Relaxed structures: In0.125Ga0.875As0.5625P0.4375/GaAs0.8125P0.1875 on AlAs0.8125P0.1875(001)

Each layer is strained to the substrate's lattice, and an alloy is one quasirandom cell.

Bulk In0.125Ga0.875As0.5625P0.4375, strained in its (001) plane (9 As, 14 Ga, 2 In and 7 P atoms), relaxed in r2SCAN+rVV10:
32
Lattice="7.9592 0 0 0 7.9592 0 0 0 11.189" pbc="T T T"
Ga 4.005 0.022 0.63
Ga 0.011 3.914 0.63
Ga 3.975 3.967 0.59
In 7.933 0.063 0.68
As 5.959 3.875 1.99
P 5.854 0.112 2.07
As 2.007 3.963 2.075
As 2.096 0.006 2.161
Ga 5.897 1.968 3.503
Ga 2.011 5.949 3.531
In 5.954 5.994 3.456
Ga 2.056 2.001 3.566
P 4.002 1.995 4.933
As 7.934 1.981 4.904
As 0.064 5.972 4.992
As 3.919 5.961 5.021
Ga 4.013 0.066 6.335
Ga 4.023 3.91 6.323
Ga 7.924 0.018 6.376
Ga 7.917 3.958 6.364
As 2.003 0.028 7.735
P 5.954 0.016 7.72
As 2.017 3.952 7.709
P 5.942 3.966 7.699
Ga 5.906 5.958 9.027
Ga 2.005 2 9.145
Ga 5.949 2.006 9.067
Ga 2.058 5.962 9.1
P 7.951 2.072 10.369
As 7.944 5.89 10.397
P 3.983 1.986 10.452
P 4.001 5.98 10.474

Bulk GaAs0.8125P0.1875, strained in its (001) plane (GaAs0.8125P0.1875), relaxed in r2SCAN+rVV10:
{"group": "Pmm2", "cell": {"a": 7.959, "b": 7.959, "c": 11.187}, "sites": [["As", "1a", 0, 0, 0.4379], ["As", "1a", 0, 0, 0.9368], ["As", "1b", 0, 0.5, 0.4371], ["As", "1b", 0, 0.5, 0.9372], ["As", "1c", 0.5, 0, 0.4379], ["As", "4i", 0.2526, 0.2508, 0.1865], ["As", "4i", 0.253, 0.2511, 0.6885], ["Ga", "2e", 0.2511, 0, 0.3117], ["Ga", "2e", 0.2574, 0, 0.8145], ["Ga", "2f", 0.2564, 0.5, 0.816], ["Ga", "2f", 0.2566, 0.5, 0.3144], ["Ga", "2g", 0, 0.2506, 0.5646], ["Ga", "2g", 0, 0.2508, 0.0633], ["Ga", "2h", 0.5, 0.2498, 0.0565], ["Ga", "2h", 0.5, 0.2561, 0.5591], ["P", "1c", 0.5, 0, 0.9377], ["P", "1d", 0.5, 0.5, 0.4371], ["P", "1d", 0.5, 0.5, 0.9381]]}

A superlattice of the two layers (35 As, 44 Ga, 4 In and 13 P atoms), relaxed in r2SCAN:
96
Lattice="7.9592 0 0 0 7.9592 0 0 0 33.5648" pbc="T T T"
Ga 3.957 4.009 0.639
In 7.948 0.031 0.711
Ga 0.033 3.947 0.661
Ga 3.99 7.94 0.682
As 5.964 3.884 2.001
P 5.859 0.105 2.086
As 2.004 3.976 2.126
As 2.092 7.956 2.211
Ga 5.899 1.97 3.507
In 5.958 5.993 3.48
Ga 2.056 2.003 3.595
Ga 2.009 5.949 3.581
P 4.009 1.998 4.942
As 7.929 1.983 4.915
As 0.059 5.974 5.021
As 3.926 5.962 5.044
Ga 4.016 0.07 6.342
Ga 4.025 3.909 6.334
Ga 7.921 0.023 6.386
Ga 7.915 3.955 6.374
As 2.004 0.031 7.733
P 5.953 0.018 7.72
As 2.016 3.951 7.711
P 5.943 3.964 7.701
Ga 5.905 5.958 9.016
Ga 2.005 1.999 9.139
Ga 5.951 2.005 9.056
Ga 2.057 5.964 9.092
P 3.988 1.985 10.43
P 7.947 2.066 10.352
As 7.939 5.891 10.381
P 4.004 5.98 10.454
Ga 3.98 3.964 11.747
Ga 4.014 0.024 11.789
Ga 0.004 3.91 11.786
In 7.926 0.061 11.852
P 5.849 0.114 13.243
As 5.956 3.872 13.153
As 2.007 3.957 13.208
As 2.103 0.007 13.303
Ga 2.018 5.941 14.647
In 5.948 5.989 14.618
Ga 2.057 2.004 14.695
Ga 5.889 1.972 14.672
As 7.95 1.983 16.037
P 3.978 2.004 16.084
As 0.088 5.971 16.108
As 3.896 5.951 16.16
Ga 0.019 0.01 17.486
Ga 3.958 0.06 17.456
Ga 3.971 3.915 17.483
Ga 0.009 3.966 17.478
As 1.999 0.021 18.903
As 5.958 0 18.861
As 1.992 3.956 18.899
As 5.967 3.977 18.876
Ga 1.983 1.99 20.316
Ga 5.974 1.986 20.274
Ga 2.037 5.967 20.292
Ga 5.92 5.972 20.289
As 3.989 1.989 21.68
As 7.948 1.988 21.704
P 3.98 5.968 21.659
As 7.957 5.969 21.666
Ga 3.983 4.028 23.029
Ga 3.982 7.909 23.028
Ga 7.956 3.989 23.094
Ga 7.957 7.948 23.092
As 2.013 3.988 24.47
As 5.946 3.989 24.474
As 5.948 7.949 24.469
As 2.011 7.95 24.465
Ga 2.042 1.987 25.874
Ga 5.918 1.987 25.875
Ga 2.036 5.972 25.883
Ga 5.924 5.971 25.883
P 3.98 1.983 27.235
P 3.982 5.978 27.228
As 7.958 5.97 27.243
As 0 1.99 27.251
Ga 3.981 3.987 28.528
Ga 3.985 7.954 28.562
Ga 0 3.992 28.658
Ga 7.955 7.949 28.658
As 2.04 4.004 29.993
As 5.92 3.995 29.998
As 2.02 7.938 30.012
As 5.94 7.948 30.034
Ga 2.029 1.997 31.359
Ga 5.931 2.009 31.401
Ga 2.065 5.964 31.458
Ga 5.898 5.954 31.458
As 0.022 2.069 32.709
As 3.956 1.985 32.832
As 0.002 5.89 32.777
P 3.981 5.982 32.873
